Relaxed structures from a DFT study of Al(CH3)3I adsorbed on Cu(111)

They can include metastable forms and reference structures, such as a clean host or a free molecule. Learned potentials proposed many of the starting structures, and made any amorphous part.

A slab (AlC3Cu64H9I), relaxed in rev-vdW-DF2 with the first 32 atoms held:
78
Lattice="10.2041 0 0 -5.102 8.837 0 0 0 25" pbc="T T F"
Cu 1.276 0.736 6
Cu 3.826 0.736 6
Cu 6.378 0.736 6
Cu 8.929 0.736 6
Cu 0 2.946 6
Cu 2.551 2.946 6
Cu 5.102 2.946 6
Cu 7.653 2.946 6
Cu -1.276 5.155 6
Cu 1.275 5.155 6
Cu 3.826 5.155 6
Cu 6.378 5.155 6
Cu -2.551 7.364 6
Cu 0 7.364 6
Cu 2.551 7.364 6
Cu 5.102 7.364 6
Cu 0 0 8.083
Cu 2.551 0 8.083
Cu 5.102 0 8.083
Cu 7.653 0 8.083
Cu -1.276 2.209 8.083
Cu 1.275 2.209 8.083
Cu 3.826 2.209 8.083
Cu 6.378 2.209 8.083
Cu -2.551 4.418 8.083
Cu 0 4.418 8.083
Cu 2.551 4.418 8.083
Cu 5.102 4.418 8.083
Cu -3.827 6.628 8.083
Cu -1.276 6.628 8.083
Cu 1.276 6.628 8.083
Cu 3.826 6.628 8.083
Cu 2.52 1.494 10.146
Cu 5.071 1.494 10.147
Cu 3.796 3.703 10.142
Cu -2.583 5.909 10.145
Cu -0.028 5.909 10.146
Cu 2.521 5.909 10.135
Cu 5.069 5.908 10.141
Cu -3.86 8.117 10.146
Cu -1.307 8.119 10.149
Cu 1.247 8.117 10.146
Cu -0.039 1.496 10.159
Cu 7.628 1.494 10.153
Cu -1.306 3.694 10.153
Cu 1.23 3.696 10.163
Cu 6.357 3.693 10.17
Cu 3.791 8.134 10.162
Cu 1.256 0.748 12.188
Cu 6.32 0.74 12.182
Cu 8.882 0.72 12.236
Cu 3.785 0.755 12.21
Cu -0.008 2.995 12.237
Cu 2.52 2.97 12.198
Cu 5.048 2.968 12.21
Cu 7.597 2.979 12.226
Cu -1.307 5.204 12.182
Cu 1.245 5.192 12.203
Cu 3.783 5.182 12.2
Cu 6.333 5.192 12.203
Cu -2.588 7.391 12.211
Cu -0.041 7.388 12.212
Cu 2.504 7.373 12.203
Cu 5.066 7.379 12.198
H 4.838 2.992 14.434
I -1.28 2.216 14.514
H 6.424 5.569 14.487
H 5.362 1.496 15.265
H -2.217 5.714 15.335
C 5.145 2.567 15.416
C 6.929 5.436 15.468
H 4.254 2.629 16.065
Al 6.674 3.594 16.142
H 6.482 6.186 16.146
C 7.497 3.051 17.846
H 7.567 1.958 17.957
H -1.699 3.471 17.985
H 6.88 3.418 18.685

A slab (AlC3Cu64H9I), relaxed in rev-vdW-DF2 with the first 32 atoms held:
78
Lattice="10.2041 0 0 -5.102 8.837 0 0 0 25" pbc="T T F"
Cu 1.276 0.736 6
Cu 3.826 0.736 6
Cu 6.378 0.736 6
Cu 8.929 0.736 6
Cu 0 2.946 6
Cu 2.551 2.946 6
Cu 5.102 2.946 6
Cu 7.653 2.946 6
Cu -1.276 5.155 6
Cu 1.275 5.155 6
Cu 3.826 5.155 6
Cu 6.378 5.155 6
Cu -2.551 7.364 6
Cu 0 7.364 6
Cu 2.551 7.364 6
Cu 5.102 7.364 6
Cu 0 0 8.083
Cu 2.551 0 8.083
Cu 5.102 0 8.083
Cu 7.653 0 8.083
Cu -1.276 2.209 8.083
Cu 1.275 2.209 8.083
Cu 3.826 2.209 8.083
Cu 6.378 2.209 8.083
Cu -2.551 4.418 8.083
Cu 0 4.418 8.083
Cu 2.551 4.418 8.083
Cu 5.102 4.418 8.083
Cu -3.827 6.628 8.083
Cu -1.276 6.628 8.083
Cu 1.276 6.628 8.083
Cu 3.826 6.628 8.083
Cu -0.033 1.493 10.14
Cu 2.519 1.489 10.143
Cu 7.623 1.49 10.142
Cu 3.796 3.7 10.146
Cu 6.346 3.7 10.145
Cu 5.071 5.913 10.14
Cu -3.859 8.121 10.142
Cu 3.793 8.121 10.142
Cu 5.07 1.49 10.153
Cu -1.306 3.712 10.16
Cu 1.24 3.712 10.158
Cu -2.571 5.905 10.156
Cu -0.032 5.907 10.159
Cu 2.51 5.907 10.156
Cu -1.298 8.112 10.163
Cu 1.236 8.113 10.162
Cu 1.229 0.76 12.203
Cu 3.78 0.77 12.211
Cu 6.346 0.77 12.202
Cu 8.893 0.76 12.207
Cu -0.041 2.947 12.19
Cu 2.52 2.964 12.197
Cu 5.065 2.973 12.204
Cu 7.605 2.963 12.198
Cu -1.346 5.164 12.239
Cu 1.269 5.165 12.235
Cu 3.803 5.175 12.204
Cu 6.325 5.176 12.204
Cu -2.617 7.395 12.187
Cu -0.035 7.407 12.231
Cu 2.536 7.397 12.188
Cu 5.061 7.387 12.208
H 3.735 1.004 14.413
H 6.764 0.858 14.526
I -0.027 5.882 14.52
H -2.424 8.612 15.177
C 3.481 0.503 15.375
C 6.857 0.383 15.525
H 2.535 8.445 15.45
H 3.054 1.29 16.023
Al 0.012 8.526 16.148
H 7.245 1.166 16.201
C -0.105 7.537 17.847
H -1.025 6.939 17.93
H 0.752 6.866 18.009
H -0.113 8.254 18.687

A slab (AlC3Cu64H9I), relaxed in rev-vdW-DF2 with the first 32 atoms held:
78
Lattice="10.2041 0 0 -5.102 8.837 0 0 0 25" pbc="T T F"
Cu 1.276 0.736 6
Cu 3.826 0.736 6
Cu 6.378 0.736 6
Cu 8.929 0.736 6
Cu 0 2.946 6
Cu 2.551 2.946 6
Cu 5.102 2.946 6
Cu 7.653 2.946 6
Cu -1.276 5.155 6
Cu 1.275 5.155 6
Cu 3.826 5.155 6
Cu 6.378 5.155 6
Cu -2.551 7.364 6
Cu 0 7.364 6
Cu 2.551 7.364 6
Cu 5.102 7.364 6
Cu 0 0 8.083
Cu 2.551 0 8.083
Cu 5.102 0 8.083
Cu 7.653 0 8.083
Cu -1.276 2.209 8.083
Cu 1.275 2.209 8.083
Cu 3.826 2.209 8.083
Cu 6.378 2.209 8.083
Cu -2.551 4.418 8.083
Cu 0 4.418 8.083
Cu 2.551 4.418 8.083
Cu 5.102 4.418 8.083
Cu -3.827 6.628 8.083
Cu -1.276 6.628 8.083
Cu 1.276 6.628 8.083
Cu 3.826 6.628 8.083
Cu -0.031 1.494 10.14
Cu -1.309 3.702 10.142
Cu 1.243 3.702 10.143
Cu -2.581 5.909 10.143
Cu -0.033 5.912 10.14
Cu 2.518 5.907 10.142
Cu -3.858 8.119 10.145
Cu 3.796 8.118 10.146
Cu 2.531 1.486 10.157
Cu 5.071 1.488 10.159
Cu 7.612 1.488 10.156
Cu 3.804 3.693 10.162
Cu 6.338 3.695 10.163
Cu 5.071 5.909 10.153
Cu -1.305 8.131 10.16
Cu 1.241 8.131 10.158
Cu 3.756 0.746 12.239
Cu 6.372 0.746 12.235
Cu 1.223 0.757 12.204
Cu 8.905 0.757 12.204
Cu -0.04 2.968 12.208
Cu 2.486 2.976 12.188
Cu 5.066 2.989 12.232
Cu 7.639 2.978 12.188
Cu -1.311 5.178 12.206
Cu 1.23 5.178 12.204
Cu 3.78 5.188 12.208
Cu 6.345 5.19 12.206
Cu -2.599 7.382 12.197
Cu -0.041 7.365 12.19
Cu 2.52 7.381 12.197
Cu 5.064 7.392 12.205
I 5.077 1.465 14.52
H 3.575 5.361 14.455
H 6.612 5.386 14.488
H 2.604 4.104 15.274
H 7.569 4.132 15.325
C 3.39 4.86 15.431
C 6.771 4.881 15.465
Al 5.08 4.113 16.144
H 2.966 5.635 16.095
H -3.032 5.654 16.145
C 5.075 3.119 17.844
H 4.185 2.483 17.967
H 5.966 2.483 17.967
H 5.076 3.834 18.685

A slab (AlC3Cu64H9I), relaxed in rev-vdW-DF2 with the first 32 atoms held:
78
Lattice="10.2041 0 0 -5.102 8.837 0 0 0 25" pbc="T T F"
Cu 1.276 0.736 6
Cu 3.826 0.736 6
Cu 6.378 0.736 6
Cu 8.929 0.736 6
Cu 0 2.946 6
Cu 2.551 2.946 6
Cu 5.102 2.946 6
Cu 7.653 2.946 6
Cu -1.276 5.155 6
Cu 1.275 5.155 6
Cu 3.826 5.155 6
Cu 6.378 5.155 6
Cu -2.551 7.364 6
Cu 0 7.364 6
Cu 2.551 7.364 6
Cu 5.102 7.364 6
Cu 0 0 8.083
Cu 2.551 0 8.083
Cu 5.102 0 8.083
Cu 7.653 0 8.083
Cu -1.276 2.209 8.083
Cu 1.275 2.209 8.083
Cu 3.826 2.209 8.083
Cu 6.378 2.209 8.083
Cu -2.551 4.418 8.083
Cu 0 4.418 8.083
Cu 2.551 4.418 8.083
Cu 5.102 4.418 8.083
Cu -3.827 6.628 8.083
Cu -1.276 6.628 8.083
Cu 1.276 6.628 8.083
Cu 3.826 6.628 8.083
Cu 2.518 1.49 10.142
Cu 5.07 1.49 10.141
Cu -1.307 3.7 10.145
Cu 1.245 3.699 10.14
Cu 3.794 3.7 10.141
Cu 6.343 3.699 10.142
Cu -0.032 5.909 10.145
Cu -1.308 8.121 10.143
Cu -0.041 1.486 10.157
Cu 7.631 1.482 10.157
Cu -2.584 5.91 10.154
Cu 2.518 5.919 10.156
Cu 5.067 5.919 10.161
Cu -3.869 8.116 10.161
Cu 1.255 8.114 10.157
Cu 3.792 8.12 10.157
Cu 1.254 0.779 12.187
Cu 3.787 0.763 12.205
Cu 6.318 0.769 12.19
Cu 8.897 0.793 12.236
Cu -0.036 2.982 12.204
Cu 2.509 2.968 12.209
Cu 5.058 2.963 12.203
Cu 7.613 2.975 12.197
Cu -1.311 5.174 12.205
Cu 1.224 5.166 12.203
Cu 3.776 5.15 12.184
Cu 6.344 5.165 12.206
Cu -2.578 7.387 12.208
Cu -0.049 7.383 12.199
Cu 2.484 7.361 12.236
Cu 5.078 7.377 12.226
H 6.407 4.845 14.428
H -2.365 7.51 14.475
I 3.762 8.127 14.517
H 4.798 4.625 15.177
H 2.181 0.088 15.411
C 5.84 4.921 15.382
C -2.686 7.85 15.484
H 6.268 4.152 16.05
Al 6.012 6.745 16.135
H -1.797 7.756 16.133
C 5.128 7.172 17.841
H 4.133 6.711 17.93
H 5.016 8.255 18.006
H 5.736 6.783 18.677

A slab (AlC3Cu64H9I), relaxed in rev-vdW-DF2 with the first 32 atoms held:
78
Lattice="10.2041 0 0 -5.102 8.837 0 0 0 25" pbc="T T F"
Cu 1.276 0.736 6
Cu 3.826 0.736 6
Cu 6.378 0.736 6
Cu 8.929 0.736 6
Cu 0 2.946 6
Cu 2.551 2.946 6
Cu 5.102 2.946 6
Cu 7.653 2.946 6
Cu -1.276 5.155 6
Cu 1.275 5.155 6
Cu 3.826 5.155 6
Cu 6.378 5.155 6
Cu -2.551 7.364 6
Cu 0 7.364 6
Cu 2.551 7.364 6
Cu 5.102 7.364 6
Cu 0 0 8.083
Cu 2.551 0 8.083
Cu 5.102 0 8.083
Cu 7.653 0 8.083
Cu -1.276 2.209 8.083
Cu 1.275 2.209 8.083
Cu 3.826 2.209 8.083
Cu 6.378 2.209 8.083
Cu -2.551 4.418 8.083
Cu 0 4.418 8.083
Cu 2.551 4.418 8.083
Cu 5.102 4.418 8.083
Cu -3.827 6.628 8.083
Cu -1.276 6.628 8.083
Cu 1.276 6.628 8.083
Cu 3.826 6.628 8.083
Cu 2.52 1.494 10.146
Cu 5.071 1.494 10.147
Cu 3.796 3.703 10.142
Cu -2.583 5.909 10.145
Cu -0.029 5.909 10.146
Cu 2.521 5.909 10.135
Cu 5.068 5.908 10.14
Cu -3.86 8.117 10.146
Cu -1.307 8.118 10.149
Cu 1.247 8.117 10.145
Cu -0.04 1.496 10.16
Cu 7.628 1.494 10.153
Cu -1.306 3.694 10.153
Cu 1.229 3.696 10.163
Cu 6.357 3.693 10.17
Cu 3.791 8.134 10.163
Cu 1.256 0.748 12.188
Cu 6.32 0.74 12.182
Cu 8.882 0.72 12.237
Cu 3.784 0.755 12.209
Cu -0.009 2.995 12.238
Cu 2.519 2.969 12.197
Cu 5.047 2.968 12.211
Cu 7.596 2.98 12.226
Cu -1.307 5.204 12.182
Cu 1.245 5.192 12.203
Cu 3.783 5.182 12.199
Cu 6.332 5.192 12.201
Cu -2.588 7.391 12.211
Cu -0.041 7.388 12.212
Cu 2.504 7.373 12.203
Cu 5.065 7.379 12.198
H 4.84 3.051 14.416
I 8.918 2.218 14.515
H 6.469 5.6 14.492
H 5.343 1.539 15.231
C 5.137 2.609 15.394
H -2.183 5.723 15.363
C 6.958 5.455 15.479
H 4.243 2.673 16.039
Al 6.675 3.611 16.138
H 6.509 6.202 16.157
C 7.476 3.041 17.844
H 7.528 1.946 17.946
H -1.715 3.444 17.995
H 6.858 3.411 18.681
